Relaxed point defects in WO3 (P-1)

Each is one defect in a periodic cell, named by the atoms that it adds and removes. Nearby atoms may have rearranged, and its site needn't be the most stable one. Unless it was free, the lattice is the bulk crystal's, which may come from another functional.

One interstitial H atom (HO48W16, charge +1), loosely relaxed in r2SCAN:
65
Lattice="7.2555 -7.5415 -0.0012 -7.4664 -7.5079 0.0279 7.2525 -0.1609 -7.7466" pbc="T T T"
O 5.023 -11.341 -7.681
O 8.727 -7.509 -7.69
O 1.386 -7.443 -7.683
O 5.164 -3.815 -7.701
O 10.842 -7.374 -6.054
W 9.069 -3.707 -6.063
W 8.961 -11.239 -6.049
O 7.108 -11.129 -6.015
O 9.263 -9.475 -5.986
O 1.904 -9.45 -5.961
W 5.265 -7.833 -6.031
W 12.625 -7.847 -6.05
O 3.481 -7.357 -6.038
O 7.217 -3.599 -6.014
O 5.53 -13.341 -5.912
O 5.637 -5.818 -5.919
O 5.133 -2.041 -5.658
O 5.024 -9.57 -5.648
O 7.162 -7.91 -5.553
O 1.407 -5.687 -5.583
O 8.765 -5.702 -5.62
O 3.531 -4.146 -5.568
W 5.388 -4.077 -5.561
O 3.423 -11.673 -5.54
W 5.28 -11.602 -5.549
O -0.194 -7.89 -5.548
W 1.6 -7.466 -5.506
W 8.956 -7.481 -5.538
O 1.413 -11.133 -3.867
O -2.234 -7.477 -3.874
O 5.113 -7.514 -3.891
O 1.505 -3.589 -3.895
O 5.529 -11.612 -3.802
O 1.894 -7.713 -3.787
O 9.257 -7.711 -3.816
O 5.622 -4.083 -3.815
W -1.931 -7.684 -2.159
W 5.417 -7.724 -2.173
O -0.116 -7.178 -2.155
W 1.735 -3.626 -2.159
O 3.604 -3.437 -2.159
O 1.917 -13.16 -2.08
W 1.673 -11.322 -2.147
O 3.511 -11.001 -2.138
O -1.695 -9.458 -2.086
O 5.685 -9.495 -2.106
O 7.207 -7.215 -2.145
O 2.232 -5.639 -2.054
H 3.226 -5.668 -1.94
O 4.988 -5.71 -1.759
O 1.451 -1.84 -1.793
O -0.2 -11.613 -1.69
W -2.048 -11.447 -1.662
O 1.342 -9.427 -1.725
O 3.526 -7.865 -1.677
O -3.823 -7.799 -1.664
W 1.682 -7.642 -1.658
W -5.639 -7.46 -1.66
O -2.253 -5.701 -1.718
O -0.036 -4.13 -1.717
W -1.929 -3.943 -1.68
O 1.909 -11.387 -0.029
O 5.629 -7.758 -0.043
O -1.717 -7.74 -0.025
O 2.019 -3.817 -0.043

One interstitial H atom (HO48W16, charge -1), loosely relaxed in r2SCAN:
65
Lattice="7.2555 -7.5415 -0.0012 -7.4664 -7.5079 0.0279 7.2525 -0.1609 -7.7466" pbc="T T T"
O 4.997 -11.376 -7.668
O 1.312 -7.495 -7.66
O 5.121 -3.874 -7.692
O 8.846 -7.813 -7.622
O 7.122 -11.133 -6.064
O 3.494 -7.379 -6.081
O 10.878 -7.387 -6.076
W 9.082 -3.733 -6.059
O 7.231 -3.622 -6.081
W 8.977 -11.263 -6.031
W 12.657 -7.87 -6.046
W 5.292 -7.845 -6.036
O 5.557 -13.363 -5.9
O 1.914 -9.465 -5.908
O 5.673 -5.847 -5.922
O 9.324 -9.517 -5.834
O 8.774 -5.736 -5.754
O 5.038 -9.591 -5.675
O 1.412 -5.694 -5.664
O 5.149 -2.077 -5.688
W 5.298 -11.616 -5.567
W 8.989 -7.518 -5.569
W 5.404 -4.098 -5.574
O 3.441 -11.698 -5.519
O -0.191 -7.902 -5.468
O 7.178 -7.935 -5.536
W 1.621 -7.482 -5.519
O 3.556 -4.201 -5.534
O 1.384 -11.191 -3.903
O -2.357 -7.525 -3.906
O 5.061 -7.541 -3.921
O 1.483 -3.643 -3.92
O 5.585 -11.604 -3.826
O 1.941 -7.606 -3.801
O 9.286 -7.622 -3.832
O 5.705 -4.085 -3.84
O -0.208 -7.386 -2.332
W 1.674 -11.103 -2.156
O 3.524 -11.083 -2.196
W -2.065 -7.723 -2.185
W 5.275 -7.734 -2.177
O 7.189 -7.31 -2.177
W 1.815 -3.617 -2.19
O 3.657 -3.482 -2.228
O -1.774 -9.5 -2.083
O 5.575 -9.523 -2.088
O 2.103 -5.568 -2.094
O 1.855 -13.142 -1.98
O 1.39 -9.365 -1.879
O -2.187 -5.731 -1.762
O 5.179 -5.717 -1.777
O 1.517 -1.854 -1.841
W 1.519 -14.89 -1.668
W -2 -11.461 -1.654
O -0.043 -4.039 -1.678
W -1.885 -3.949 -1.678
O -0.157 -11.542 -1.632
O -3.859 -7.796 -1.629
O 3.549 -7.71 -1.647
W 1.535 -7.272 -1.62
H 0.56 -6.147 -0.872
O 1.969 -11.277 -0.025
O 5.688 -7.771 -0.031
O -1.681 -7.749 -0.03
O 2.083 -3.786 -0.043

One interstitial H atom (HO48W16, atomic moments summing to 1 μB), loosely relaxed in r2SCAN:
65
Lattice="7.2555 -7.5415 -0.0012 -7.4664 -7.5079 0.0279 7.2525 -0.1609 -7.7466" pbc="T T T"
O 5.013 -11.354 -7.67
O 8.708 -7.506 -7.674
O 1.372 -7.429 -7.665
O 5.152 -3.834 -7.687
O 10.841 -7.379 -6.058
W 9.074 -3.719 -6.061
W 8.964 -11.249 -6.037
O 7.108 -11.134 -6.028
O 1.906 -9.459 -5.97
O 9.265 -9.481 -5.993
W 5.271 -7.835 -6.023
W 12.632 -7.848 -6.044
O 3.481 -7.361 -6.047
O 7.219 -3.605 -6.029
O 5.538 -13.348 -5.901
O 5.645 -5.825 -5.905
O 5.019 -9.578 -5.661
O 5.129 -2.048 -5.675
W 5.284 -11.604 -5.555
O 1.407 -5.695 -5.57
O 8.762 -5.709 -5.612
O 3.533 -4.155 -5.554
W 5.392 -4.078 -5.566
O 3.424 -11.685 -5.532
O -0.195 -7.902 -5.531
O 7.162 -7.924 -5.534
W 1.605 -7.476 -5.509
W 8.961 -7.491 -5.534
O 1.407 -11.128 -3.879
O -2.252 -7.488 -3.884
O 5.094 -7.529 -3.904
O 1.494 -3.579 -3.908
O 5.547 -11.592 -3.814
O 1.913 -7.731 -3.797
O 9.271 -7.717 -3.818
O 5.643 -4.055 -3.825
W 1.65 -11.276 -2.15
W 5.388 -7.677 -2.175
W -1.978 -7.635 -2.155
O 7.199 -7.252 -2.157
O -0.108 -7.246 -2.173
W 1.725 -3.598 -2.163
O 3.596 -3.459 -2.165
O 1.908 -13.165 -2.073
O 3.516 -11.048 -2.137
O 5.655 -9.495 -2.073
O 2.239 -5.654 -2.067
O -1.717 -9.463 -2.046
H 3.231 -5.664 -2.001
O -2.215 -5.708 -1.752
O 5.006 -5.707 -1.814
O 1.468 -1.837 -1.795
O -0.195 -11.607 -1.677
W -2.042 -11.384 -1.664
O 1.382 -9.425 -1.719
O 3.528 -7.873 -1.66
O -3.823 -7.809 -1.65
W -5.65 -7.406 -1.65
O -0.031 -4.118 -1.711
W -1.929 -3.891 -1.68
W 1.673 -7.606 -1.647
O 1.912 -11.404 -0.013
O -1.703 -7.727 -0.013
O 5.642 -7.739 -0.033
O 2.027 -3.837 -0.039
